Relaxed surfaces of Fe5GeB2 (I4/mcm)

Miller indices refer to the conventional cell with roughly a = 5.6 Å, c = 10.5 Å. A slab's termination, or an adsorbate's site, needn't be the most stable one. Unless it was free, the lattice is the bulk crystal's, which may come from another functional.

A (001) slab with F added as an adsorbate (B16FFe40Ge8, net moment 81.1 μB), relaxed in RPBE with the first 34 atoms held:
65
Lattice="5.6021 5.6021 0 -5.6021 5.6021 0 0 0 24.8202" pbc="T T F"
Ge 0 0 5.766
Ge 0 5.602 5.766
Fe 0.991 1.822 7.143
Fe -0.991 3.78 7.143
Fe -3.78 4.611 7.143
Fe 1.822 4.611 7.143
Fe -1.822 6.593 7.143
Fe 3.78 6.593 7.143
Fe 0.991 7.424 7.143
Fe -0.991 9.382 7.143
Fe 0 0 8.479
B -0.658 2.14 8.459
Fe -2.801 2.801 8.493
Fe 2.801 2.801 8.493
B 0.658 3.462 8.459
B -2.14 4.945 8.459
B 3.462 4.945 8.459
Fe 0 5.602 8.479
B -3.462 6.26 8.459
B 2.14 6.26 8.459
B -0.658 7.742 8.459
B 0.658 9.064 8.459
Fe 0.924 1.875 9.919
Fe -0.924 3.727 9.919
Fe -3.727 4.678 9.919
Fe 1.875 4.678 9.919
Fe -1.875 6.526 9.919
Fe 3.727 6.526 9.919
Fe 0.924 7.477 9.919
Fe -0.924 9.329 9.919
Ge 0 0 11.162
Ge -2.801 2.801 11.159
Ge 2.801 2.801 11.159
Ge 0 5.602 11.162
Fe -0.932 1.87 12.405
Fe 0.918 3.728 12.403
Fe -1.871 4.67 12.404
Fe 3.727 4.685 12.403
Fe -3.729 6.52 12.403
Fe 1.871 6.533 12.404
Fe -0.918 7.475 12.403
Fe 0.931 9.333 12.404
Fe 0 0 13.841
Fe -2.801 2.801 13.845
Fe 2.801 2.801 13.765
Fe 0 5.601 13.842
B 0.654 2.137 13.853
B -0.661 3.461 13.866
B -3.462 4.941 13.865
B 2.136 4.947 13.854
B -2.138 6.256 13.853
B 3.461 6.263 13.866
B 0.661 7.743 13.865
B -0.655 9.067 13.853
Fe -0.974 1.816 15.183
Fe 1.005 3.77 15.161
Fe -1.818 4.628 15.183
Fe 3.77 4.597 15.161
Fe -3.771 6.606 15.161
Fe 1.815 6.575 15.183
Fe -1.004 7.433 15.162
Fe 0.973 9.387 15.183
Ge 2.801 2.8 16.566
Ge 2.8 8.402 16.564
F -2.798 8.403 18.361
